Relaxed structures: Im-3m Li(110) on Im-3m Mo(110)

9 cells of Li(110) on 11 of Mo(110), with [3-3-1] along [1-12]; the film is strained by +2.0% and −1.6% in the plane and +0.2% along its normal. The learned potential PET-MAD placed the film on the substrate, for up to three pairs of terminations. DFT then relaxed up to 6 Å on each side of the interface, with the rest of the substrate held and the rest of the film rigid, and the same atoms of each slab alone.

The interface (Li45Mo66), relaxed in r2SCAN+rVV10:
111
Lattice="0 7.713 0 -9.9988 -2.571 0 0 0 36" pbc="T T F"
Mo -9.091 -1.283 6.575
Mo -6.364 -1.283 6.575
Mo -7.273 1.288 6.575
Mo -4.546 1.288 6.575
Mo -1.819 1.288 6.575
Mo -8.182 3.859 6.575
Mo -5.455 3.859 6.575
Mo -2.728 3.859 6.575
Mo -0.001 3.859 6.575
Mo -3.637 6.43 6.575
Mo -0.91 6.43 6.575
Mo -8.181 0 8.696
Mo -5.454 0 8.696
Mo -2.727 0 8.696
Mo 0 0 8.696
Mo -9.09 2.571 8.696
Mo -6.363 2.571 8.696
Mo -3.636 2.571 8.696
Mo -0.909 2.571 8.696
Mo -7.272 5.142 8.696
Mo -4.545 5.142 8.696
Mo -1.818 5.142 8.696
Mo -9.09 -1.286 10.921
Mo -6.363 -1.285 10.921
Mo -7.272 1.286 10.921
Mo -4.545 1.286 10.921
Mo -1.818 1.286 10.921
Mo -8.181 3.856 10.921
Mo -5.454 3.857 10.921
Mo -2.727 3.857 10.921
Mo 0 3.857 10.921
Mo -3.636 6.428 10.921
Mo -0.909 6.428 10.921
Mo -8.181 0.002 13.146
Mo -5.453 0 13.146
Mo -2.729 -0.001 13.141
Mo -0.001 0.001 13.139
Mo -6.362 2.571 13.144
Mo -3.637 2.574 13.143
Mo -0.908 2.573 13.143
Mo -7.275 5.144 13.146
Mo -4.547 5.143 13.148
Mo -1.819 5.144 13.148
Mo -9.089 2.572 13.15
Mo -1.821 1.289 15.347
Mo -9.093 -1.277 15.361
Mo -6.366 -1.282 15.366
Mo -9.997 1.286 15.365
Mo -7.265 1.282 15.364
Mo -4.541 1.284 15.356
Mo -8.182 3.858 15.353
Mo -5.46 3.86 15.357
Mo -2.718 3.855 15.357
Mo -3.642 6.432 15.367
Mo -0.92 6.436 15.353
Mo -2.683 0.021 17.538
Mo -9.088 2.575 17.491
Mo -6.37 2.568 17.518
Mo -3.658 2.591 17.477
Mo -9.986 5.14 17.483
Mo -4.549 5.142 17.518
Mo -7.261 5.157 17.536
Mo -1.814 5.156 17.544
Mo -8.189 -0.015 17.554
Mo -5.461 0.005 17.569
Mo -0.953 2.557 17.552
Li -9.452 -1.189 19.844
Li -7.133 1.293 19.845
Li -4.139 1.257 19.845
Li -9.889 1.443 19.819
Li -5.443 3.757 19.803
Li -2.588 3.768 19.84
Li -8.298 3.914 19.791
Li -3.766 6.301 19.82
Li -1.104 6.687 19.896
Li -6.511 -1.357 20.05
Li -1.828 1.767 22.013
Li -8.372 -0.004 22.408
Li -5.211 0.773 22.429
Li -7.316 3.012 22.412
Li -4.179 3.954 22.437
Li -0.674 4.638 22.461
Li -9.602 4.914 22.501
Li -2.818 6.65 22.524
Li -6.811 0.526 24.913
Li -3.478 1.383 24.913
Li -0.145 2.24 24.913
Li -9.033 2.525 24.913
Li -5.7 3.382 24.913
Li -2.367 4.239 24.913
Li -7.922 5.382 24.913
Li -4.589 6.239 24.913
Li -1.256 7.096 24.913
Li -8.473 0.084 27.335
Li -5.14 0.941 27.335
Li -1.807 1.798 27.335
Li -7.362 2.941 27.335
Li -4.029 3.798 27.335
Li -0.696 4.655 27.335
Li -9.584 4.94 27.335
Li -6.251 5.797 27.335
Li -2.918 6.654 27.335
Li -6.81 0.524 29.702
Li -3.477 1.381 29.702
Li -0.144 2.238 29.702
Li -9.032 2.524 29.702
Li -5.699 3.381 29.702
Li -2.366 4.238 29.702
Li -7.921 5.38 29.702
Li -4.588 6.237 29.702
Li -1.255 7.094 29.702

The strained slab of Im-3m Li(110) alone (Li45), relaxed in r2SCAN+rVV10:
45
Lattice="0 7.713 0 -9.9988 -2.571 0 0 0 23.04" pbc="T T F"
Li -6.862 0.599 6.734
Li -3.529 1.456 6.734
Li -0.196 2.313 6.734
Li -9.084 2.598 6.734
Li -5.751 3.455 6.734
Li -2.418 4.312 6.734
Li -7.973 5.455 6.734
Li -4.64 6.312 6.734
Li -1.307 7.169 6.734
Li -8.526 0.162 9.1
Li -5.193 1.019 9.1
Li -1.86 1.876 9.1
Li -7.415 3.019 9.1
Li -4.082 3.876 9.1
Li -0.749 4.733 9.1
Li -9.637 5.018 9.1
Li -6.304 5.875 9.1
Li -2.971 6.732 9.1
Li -6.862 0.599 11.517
Li -3.529 1.456 11.517
Li -0.196 2.313 11.517
Li -9.084 2.599 11.517
Li -5.751 3.456 11.517
Li -2.418 4.313 11.517
Li -7.973 5.455 11.517
Li -4.64 6.312 11.517
Li -1.307 7.169 11.517
Li -8.524 0.157 13.939
Li -5.191 1.014 13.939
Li -1.858 1.871 13.939
Li -7.413 3.014 13.939
Li -4.08 3.871 13.939
Li -0.747 4.728 13.939
Li -9.635 5.014 13.939
Li -6.302 5.871 13.939
Li -2.969 6.728 13.939
Li -6.861 0.597 16.306
Li -3.528 1.454 16.306
Li -0.195 2.311 16.306
Li -9.083 2.597 16.306
Li -5.75 3.454 16.306
Li -2.417 4.311 16.306
Li -7.972 5.453 16.306
Li -4.639 6.31 16.306
Li -1.306 7.167 16.306
